Relaxed surfaces of Sr3GeO (P63/mmc)

Miller indices refer to the conventional cell with roughly a = 7.1 Å, c = 6.0 Å. A slab's termination, or an adsorbate's site, needn't be the most stable one. Unless it was free, the lattice is the bulk crystal's, which may come from another functional.

A (10-11) slab (6 Ge, 6 O and 18 Sr atoms), relaxed in r2SCAN with the first 12 atoms held:
30
Lattice="7.0929 0 0 3.5465 8.5479 0 0 0 28.215" pbc="T T F"
Sr 5.344 4.442 11.972
Sr 8.842 4.442 11.972
O 7.093 6.201 12.337
Sr 5.344 7.959 12.703
Sr 8.842 7.959 12.703
Sr 3.546 2.204 14.137
Ge 7.093 2.224 14.117
O 7.093 8.267 14.473
Ge 3.546 5.763 14.829
Sr 7.093 5.783 14.81
Sr 1.798 0.027 16.243
Sr 5.295 0.027 16.243
Sr 3.547 8.243 7.477
O 7.097 1.898 8.116
Sr 1.74 3.498 8.477
Sr 5.36 3.497 8.479
Sr 7.094 6.77 9.817
Ge 3.55 6.493 10.049
O 7.097 4.114 10.075
Sr 7.099 1.535 10.546
Ge 3.552 1.711 10.681
O 3.554 1.815 16.7
Sr 5.279 3.611 16.872
Sr 1.95 3.667 17.355
Ge 7.142 6.376 18.145
Ge 7.101 1.35 18.716
O 3.999 4.015 18.947
Sr 3.544 6.479 18.94
Sr 3.627 1.242 19.153
Sr 6.146 4.04 20.091

A (11-21) slab (16 Ge, 16 O and 48 Sr atoms), relaxed in r2SCAN with the first 22 atoms held:
80
Lattice="9.2544 0 0 -2.2 18.3776 0 0 0 27.5824" pbc="T T F"
O 4.627 4.106 12.268
O 3.527 13.295 12.268
Ge 2.864 0.196 13.03
Sr 6.922 4.77 13.03
Sr 3.673 6.303 13.009
Ge 1.764 9.385 13.03
Sr 5.822 13.958 13.03
Sr 2.573 15.492 13.009
Sr 8.831 1.726 13.051
Sr 7.731 10.914 13.051
O 6.536 2.412 13.791
O 5.436 11.601 13.791
Sr 4.241 3.099 14.532
Sr 3.141 12.288 14.532
Sr 6.151 0.055 14.553
Ge 0.955 4.628 14.553
Sr 8.3 7.71 14.574
Sr 5.051 9.244 14.553
Ge -0.145 13.817 14.553
Sr 7.2 16.899 14.574
O 8.445 0.718 15.314
O 7.345 9.907 15.314
O 8.336 0.33 7.756
Sr 6.814 2.005 7.771
Sr 5.401 11.48 7.815
Sr 6.299 16.58 8.497
Sr 1.656 4.988 8.551
Sr 0.317 14.327 8.581
Ge 3.77 2.373 8.841
Sr 7.664 6.828 8.781
Ge 2.545 11.579 8.871
Sr 0.918 0.952 8.998
O -0.582 16.758 9.108
O 0.555 7.633 9.195
Sr -0.173 10.021 9.421
Sr 2.916 8.27 9.745
Sr 1.693 17.503 9.852
Ge 8.342 3.856 10.099
Sr 4.996 4.997 10.067
Ge 7.157 12.853 10.091
Sr 3.864 14.254 10.085
O 2.692 5.868 10.6
O 1.505 15.065 10.621
Sr -0.838 15.972 11.379
Sr 5.639 1.791 11.496
Sr 0.472 6.692 11.49
Sr 4.481 11.001 11.517
Sr 2.32 3.399 11.6
Ge 6.343 7.948 11.577
Sr 1.163 12.722 11.62
Ge 5.163 17.121 11.632
Sr 1.555 1.291 15.962
Ge 5.629 6.065 16.005
Sr 0.398 10.615 15.983
Ge 4.61 15.269 15.95
Sr 7.491 3.013 16.066
Sr 2.246 7.321 16.093
Sr 6.334 12.222 16.087
Sr 1.356 16.418 16.203
O 0.026 8.146 16.982
O -0.987 17.325 16.961
Ge 4.816 1.16 17.491
Sr 6.976 9.016 17.515
Ge 3.631 10.157 17.483
Sr 5.909 18.137 17.498
Sr -1.175 14.887 17.731
Sr -0.198 5.744 17.838
Sr 2.891 3.993 18.162
O 2.163 6.38 18.387
O 1.1 15.633 18.475
Sr 1.8 13.061 18.585
Ge 0.173 2.434 18.711
Ge -1.052 11.64 18.742
Sr 4.308 7.185 18.802
Sr 1.062 9.025 19.031
Sr 0.201 18.064 19.001
Sr 3.473 15.81 19.085
Sr 6.572 2.533 19.768
Sr 5.159 12.009 19.812
O 3.637 13.683 19.826

A (10-11) slab (6 Ge, 6 O and 18 Sr atoms), relaxed in r2SCAN with the first 13 atoms held:
30
Lattice="7.0929 0 0 3.5465 8.5479 0 0 0 27.8491" pbc="T T F"
O 3.546 1.786 11.606
Sr 1.798 3.545 11.972
Sr 5.295 3.545 11.972
Sr 3.546 6.338 13.405
Ge 7.093 6.358 13.386
O 3.546 3.853 13.742
Ge 7.093 1.348 14.098
Sr 3.546 1.369 14.078
Sr 1.798 4.161 15.512
Sr 5.295 4.161 15.512
O 3.546 5.92 15.877
Sr 5.295 7.679 16.243
Sr 8.891 7.679 16.243
Sr 5.234 8.2 7.83
Sr 8.952 8.2 7.83
Sr 3.546 2.843 8.954
O 7.093 8.024 9.231
Ge 7.093 2.071 9.313
Sr 7.093 5.5 9.443
Ge 3.546 5.955 9.808
Sr 5.409 8.54 11.24
Sr 8.777 8.54 11.24
Ge 3.546 2.038 17.528
Ge 7.093 5.978 18.188
O 3.546 7.746 18.154
Sr 3.546 5.356 18.369
Sr 7.093 3.12 19.196
Sr 1.735 0.014 19.575
Sr 5.358 0.014 19.575
O 7.093 1.22 20.413

A (10-10) slab (6 Ge, 6 O and 18 Sr atoms), relaxed in r2SCAN with the first 10 atoms held:
30
Lattice="5.9443 0 0 0 7.0929 0 0 0 31.7804" pbc="T T F"
Ge 1.486 3.546 13.843
Sr 1.486 0 13.871
Sr 4.458 1.749 14.881
Sr 4.458 5.344 14.881
O 0 0 15.89
O 2.972 0 15.89
Sr 1.486 1.749 16.9
Sr 1.486 5.344 16.9
Sr 4.458 0 17.909
Ge 4.458 3.546 17.938
Sr 1.486 3.546 7.725
Ge 1.486 0 8.137
Sr 4.458 1.651 8.814
Sr 4.458 5.442 8.814
O 2.994 3.546 9.663
O 5.922 3.546 9.663
Sr 1.486 1.81 10.772
Sr 1.486 5.283 10.772
Sr 4.458 3.546 11.738
Ge 4.458 0 11.84
Ge 1.486 0 19.941
Sr 1.486 3.546 20.042
Sr 4.458 1.81 21.008
Sr 4.458 5.283 21.008
O 0.022 3.546 22.117
O 2.95 3.546 22.117
Sr 1.486 1.651 22.967
Sr 1.486 5.442 22.967
Ge 4.458 0 23.644
Sr 4.458 3.546 24.055

A (21-31) slab (10 Ge, 10 O and 30 Sr atoms), relaxed in r2SCAN with the first 18 atoms held:
50
Lattice="9.2544 0 0 -4.3363 12.9406 0 0 0 26.1831" pbc="T T F"
O 2.2 12.03 11.099
Sr 1.486 1.587 11.299
Ge 3.964 8.05 11.279
Sr 2.055 5.06 12.025
Sr 4.495 11.564 11.995
O 8.445 1.094 12.18
Sr 1.245 10.069 12.336
Sr -1.195 3.564 12.366
Sr 6.151 0.601 13.062
Ge -0.664 7.078 13.082
O 1.1 3.099 13.262
Ge -1.473 12.06 13.442
Sr 5.304 5.597 13.462
Sr 3.395 2.634 14.158
Sr 5.873 9.07 14.188
O 3.009 5.104 14.343
Sr 0.145 1.138 14.498
Sr 2.623 7.574 14.528
Sr 0.951 1.254 7.339
Sr -1.035 9.857 7.79
O 5.095 5.691 7.884
Sr 5.042 7.896 8.185
Sr 3.571 4.174 8.57
O -1.757 7.828 8.841
Ge -3.392 11.655 9.014
Sr 6.97 5.349 9.141
Ge 0.439 3.727 9.241
Sr 2.668 10.536 9.226
Sr 0.587 7.398 9.779
O 0.265 9.933 9.846
Sr 7.371 1.23 9.915
Sr -0.293 12.381 10.35
Sr -2.142 9.056 10.917
Ge 4.895 2.916 11.174
Ge 3.173 11.006 15.016
Sr 0.682 4.68 15.165
O 4.916 7.149 15.545
Ge 6.761 3.313 15.602
Sr -0.089 9.911 15.605
Sr -1.924 6.915 16.386
O -2.507 9.333 16.452
Sr 3.885 4.993 16.753
Sr 5.213 0.419 16.919
Sr -2.507 11.794 16.893
Ge 2.184 2.09 16.982
Sr 4.341 8.892 17.193
Ge 1.266 7.181 17.407
O -0.22 11.329 17.552
Sr -0.456 3.042 18.123
Sr 0.472 9.717 19.006
